Relaxed crystal structures

Y4Te3 (Cmmm), relaxed in r2SCAN:
{"group": "Cmmm", "cell": {"a": 8.573, "b": 11.995, "c": 4.235}, "sites": [["Y", "4g", 0.2281, 0, 0], ["Y", "4j", 0, 0.2376, 0.5], ["Te", "2c", 0.5, 0, 0.5], ["Te", "4e", 0.25, 0.25, 0]]}

Sc4Te3 (Cmmm), relaxed in r2SCAN:
{"group": "Cmmm", "cell": {"a": 8.29, "b": 11.468, "c": 3.943}, "sites": [["Sc", "4g", 0.2441, 0, 0], ["Sc", "4j", 0, 0.1752, 0.5], ["Te", "2c", 0.5, 0, 0.5], ["Te", "4e", 0.25, 0.25, 0]]}

Y4S3 (Cmmm), relaxed in r2SCAN:
{"group": "Cmmm", "cell": {"a": 7.725, "b": 10.921, "c": 3.88}, "sites": [["Y", "4g", 0.2497, 0, 0], ["Y", "4j", 0, 0.251, 0.5], ["S", "2c", 0.5, 0, 0.5], ["S", "4e", 0.25, 0.25, 0]]}
